Relaxed structures: P63/mmc Mg(0001) on 4H SiC(0001)A

4 cells of Mg(0001) on 4 of SiC(0001)A, with [1-210] along [11-20]; the film is strained by −2.2% and −2.2% in the plane and +1.1% along its normal. The learned potential PET-MAD placed the film on the substrate, for up to three pairs of terminations. DFT then relaxed up to 6 Å on each side of the interface, with the rest of the substrate held and the rest of the film rigid, and the same atoms of each slab alone.

The interface (C40Mg20Si40), relaxed in r2SCAN+rVV10:
100
Lattice="6.1479 0 0 -3.074 5.3243 0 0 0 50.4" pbc="T T F"
C 1.532 0.915 7.299
C 0.015 3.538 7.309
C 3.045 3.537 7.304
Si 1.531 2.664 7.729
Si -1.545 2.845 7.804
Si -2.903 5.225 7.813
Si -0.171 5.233 7.806
C 3.09 0.01 9.714
C 6.129 0.01 9.715
C 4.609 2.639 9.715
C 1.536 2.662 9.72
Si 0.011 1.781 10.321
Si 3.061 1.78 10.322
Si -1.537 4.435 10.323
Si 1.536 4.423 10.321
C 0 1.775 12.217
C 3.074 1.775 12.217
C -1.537 4.437 12.217
C 1.537 4.437 12.217
Si 0 0 12.84
Si 3.074 0 12.84
Si -1.537 2.662 12.84
Si 1.537 2.662 12.84
C 0 0 14.726
C 3.074 0 14.726
C -1.537 2.662 14.726
C 1.537 2.662 14.726
Si 1.537 0.887 15.357
Si 4.611 0.887 15.357
Si 0 3.549 15.357
Si 3.074 3.549 15.357
C 1.537 0.887 17.249
C 4.611 0.887 17.249
C 0 3.549 17.249
C 3.074 3.549 17.249
Si 0 0 17.872
Si 3.074 0 17.872
Si -1.537 2.662 17.872
Si 1.537 2.662 17.872
C 0 0 19.758
C 3.074 0 19.758
C -1.537 2.662 19.758
C 1.537 2.662 19.758
Si 0 1.775 20.388
Si 3.074 1.775 20.388
Si -1.537 4.437 20.388
Si 1.537 4.437 20.388
C 0 1.775 22.28
C 3.074 1.775 22.28
C -1.537 4.437 22.28
C 1.537 4.437 22.28
Si 0 0 22.903
Si 3.074 0 22.903
Si -1.537 2.662 22.903
Si 1.537 2.662 22.903
C 0 0 24.789
C 3.074 0 24.789
C -1.537 2.662 24.789
C 1.537 2.662 24.789
Si 1.537 0.887 25.419
Si 4.611 0.887 25.419
Si 0 3.549 25.419
Si 3.074 3.549 25.419
C 1.537 0.888 27.313
C 4.611 0.888 27.314
C 0 3.549 27.314
C 3.074 3.549 27.317
Si 0 0.002 27.936
Si 3.074 0 27.925
Si -1.535 2.661 27.937
Si 1.535 2.661 27.936
C 0 0.015 29.823
C 3.073 0 29.826
C -1.524 2.655 29.824
C 1.524 2.655 29.823
Si 3.073 1.786 30.44
Si -1.548 4.432 30.44
Si 1.546 4.431 30.44
Si 0 1.774 30.545
C 0.002 1.774 32.381
Mg 1.707 2.764 32.704
Mg 4.441 2.76 32.705
Mg 3.07 5.126 32.704
Mg 0.006 5.321 32.692
Mg 0.001 1.774 34.789
Mg 3.079 1.771 35.395
Mg -1.532 4.434 35.395
Mg 1.542 4.434 35.394
Mg -1.521 2.653 37.956
Mg 1.553 2.653 37.956
Mg -3.058 5.315 37.956
Mg 0.016 5.315 37.956
Mg 0.018 1.766 40.577
Mg 3.092 1.766 40.577
Mg -1.519 4.428 40.577
Mg 1.555 4.428 40.577
Mg -1.521 2.653 43.22
Mg 1.553 2.653 43.22
Mg -3.058 5.315 43.22
Mg 0.016 5.315 43.22

The strained slab of P63/mmc Mg(0001) alone (Mg20), relaxed in r2SCAN+rVV10:
20
Lattice="6.1479 0 0 -3.074 5.3243 0 0 0 24" pbc="T T F"
Mg -1.536 2.659 6.687
Mg 1.539 2.659 6.691
Mg -3.073 5.322 6.688
Mg 0.002 5.322 6.691
Mg 0.013 1.766 9.352
Mg 3.087 1.766 9.354
Mg -1.525 4.428 9.353
Mg 1.55 4.428 9.353
Mg -1.534 2.658 11.997
Mg 1.54 2.658 11.997
Mg -3.071 5.32 11.997
Mg 0.003 5.32 11.997
Mg 0.005 1.77 14.618
Mg 3.079 1.77 14.618
Mg -1.532 4.433 14.618
Mg 1.542 4.433 14.618
Mg -1.534 2.658 17.261
Mg 1.54 2.658 17.261
Mg -3.071 5.32 17.261
Mg 0.003 5.32 17.261

The interface (C40Mg20Si40), relaxed in r2SCAN+rVV10:
100
Lattice="6.1479 0 0 -3.074 5.3243 0 0 0 50.4" pbc="T T F"
C 0.018 0.01 7.296
C 3.049 0.013 7.301
C 1.536 2.64 7.304
Si 1.532 0.888 7.732
Si 4.608 0.702 7.805
Si 0.149 3.639 7.802
Si 2.921 3.638 7.801
C 1.536 0.887 9.719
C 4.61 0.903 9.714
C -0.016 3.542 9.713
C 3.088 3.54 9.713
Si 0.014 0.008 10.298
Si 3.058 0.009 10.299
Si 1.536 2.645 10.299
Si 4.611 2.661 10.307
C 0 0 12.198
C 3.074 0 12.198
C -1.537 2.662 12.198
C 1.537 2.662 12.198
Si 0 1.775 12.828
Si 3.074 1.775 12.828
Si -1.537 4.437 12.828
Si 1.537 4.437 12.828
C 0 1.775 14.72
C 3.074 1.775 14.72
C -1.537 4.437 14.72
C 1.537 4.437 14.72
Si 0 0 15.343
Si 3.074 0 15.343
Si -1.537 2.662 15.343
Si 1.537 2.662 15.343
C 0 0 17.229
C 3.074 0 17.229
C -1.537 2.662 17.229
C 1.537 2.662 17.229
Si 1.537 0.887 17.86
Si 4.611 0.887 17.86
Si 0 3.549 17.86
Si 3.074 3.549 17.86
C 1.537 0.887 19.752
C 4.611 0.887 19.752
C 0 3.549 19.752
C 3.074 3.549 19.752
Si 0 0 20.375
Si 3.074 0 20.375
Si -1.537 2.662 20.375
Si 1.537 2.662 20.375
C 0 0 22.26
C 3.074 0 22.26
C -1.537 2.662 22.26
C 1.537 2.662 22.26
Si 0 1.775 22.891
Si 3.074 1.775 22.891
Si -1.537 4.437 22.891
Si 1.537 4.437 22.891
C 0 1.775 24.783
C 3.074 1.775 24.783
C -1.537 4.437 24.783
C 1.537 4.437 24.783
Si 0 0 25.406
Si 3.074 0 25.406
Si -1.537 2.662 25.406
Si 1.537 2.662 25.406
C -1.537 2.664 27.298
C 1.537 2.662 27.294
C -3.073 5.324 27.298
C -0.002 5.324 27.298
Si 1.536 0.892 27.925
Si 4.611 0.888 27.914
Si 0.003 3.547 27.925
Si 3.07 3.548 27.926
C 1.536 0.902 29.821
C 4.609 0.888 29.827
C 0.011 3.543 29.822
C 3.061 3.543 29.821
Si -1.539 2.675 30.44
Si -3.065 5.319 30.441
Si -0.012 5.319 30.439
Si 1.537 2.662 30.543
C 1.538 2.662 32.378
Mg 1.533 0.69 32.705
Mg 4.616 0.884 32.694
Mg -0.169 3.647 32.707
Mg 3.243 3.652 32.706
Mg 1.538 2.662 34.79
Mg -1.532 2.658 35.395
Mg -3.069 5.321 35.395
Mg 0.006 5.322 35.395
Mg 1.554 0.877 37.955
Mg 4.628 0.877 37.955
Mg 0.017 3.539 37.955
Mg 3.091 3.539 37.955
Mg -1.518 2.652 40.576
Mg 1.556 2.652 40.576
Mg -3.055 5.314 40.576
Mg 0.019 5.314 40.576
Mg 1.554 0.877 43.219
Mg 4.628 0.877 43.219
Mg 0.017 3.54 43.219
Mg 3.091 3.54 43.219

The interface (C40Mg20Si40), relaxed in r2SCAN+rVV10:
100
Lattice="6.1479 0 0 -3.074 5.3243 0 0 0 50.4" pbc="T T F"
Si 3.072 1.773 6.795
C 1.629 0.942 7.723
C 4.512 0.941 7.721
C 3.071 3.441 7.718
C -0.004 3.549 7.857
Si 3.071 5.324 8.067
Si -1.455 2.71 8.415
Si 1.448 2.712 8.414
Si -0.003 5.225 8.416
C 3.073 5.324 10.122
C 3.073 0.009 10.294
C 1.545 2.656 10.293
C 4.6 2.656 10.293
Si -0.001 1.761 10.86
Si 3.073 1.773 10.893
Si -1.55 4.443 10.86
Si 1.548 4.443 10.86
C 0 1.775 12.762
C 3.074 1.775 12.762
C -1.537 4.437 12.762
C 1.537 4.437 12.762
Si 0 0 13.386
Si 3.074 0 13.386
Si -1.537 2.662 13.386
Si 1.537 2.662 13.386
C 0 0 15.271
C 3.074 0 15.271
C -1.537 2.662 15.271
C 1.537 2.662 15.271
Si 1.537 0.887 15.902
Si 4.611 0.887 15.902
Si 0 3.549 15.902
Si 3.074 3.549 15.902
C 1.537 0.887 17.794
C 4.611 0.887 17.794
C 0 3.549 17.794
C 3.074 3.549 17.794
Si 0 0 18.417
Si 3.074 0 18.417
Si -1.537 2.662 18.417
Si 1.537 2.662 18.417
C 0 0 20.303
C 3.074 0 20.303
C -1.537 2.662 20.303
C 1.537 2.662 20.303
Si 0 1.775 20.933
Si 3.074 1.775 20.933
Si -1.537 4.437 20.933
Si 1.537 4.437 20.933
C 0 1.775 22.825
C 3.074 1.775 22.825
C -1.537 4.437 22.825
C 1.537 4.437 22.825
Si 0 0 23.448
Si 3.074 0 23.448
Si -1.537 2.662 23.448
Si 1.537 2.662 23.448
C 0 0 25.334
C 3.074 0 25.334
C -1.537 2.662 25.334
C 1.537 2.662 25.334
Si 1.537 0.884 25.966
Si 4.611 0.886 25.97
Si 0.001 3.552 25.967
Si 3.073 3.552 25.967
C 1.536 0.879 27.841
C 4.611 0.892 27.87
C 0.003 3.554 27.86
C 3.071 3.554 27.86
Si 3.077 0.001 28.506
Si 6.144 0.001 28.506
Si -1.537 2.673 28.461
Si 1.537 2.656 28.48
C 1.54 2.544 30.31
C 0.05 0.04 30.383
C 3.03 0.04 30.379
C -1.536 2.691 30.376
Si 0.025 1.781 30.912
Si 3.052 1.777 30.909
Si -1.533 4.504 30.894
Mg 1.536 4.342 31.189
Mg -1.541 2.815 33.062
Mg 0.082 0.299 33.221
Mg 2.993 0.302 33.23
Mg 1.543 4.641 35.682
Mg 0.012 2.005 35.83
Mg 3.076 2.002 35.835
Mg -1.529 4.657 35.857
Mg 0.01 0.219 38.48
Mg 3.084 0.219 38.48
Mg -1.527 2.881 38.48
Mg 1.547 2.881 38.48
Mg 0.012 1.994 41.101
Mg 3.086 1.994 41.101
Mg -1.525 4.657 41.101
Mg 1.549 4.657 41.101
Mg 0.01 0.22 43.744
Mg 3.084 0.22 43.744
Mg -1.527 2.882 43.744
Mg 1.547 2.882 43.744
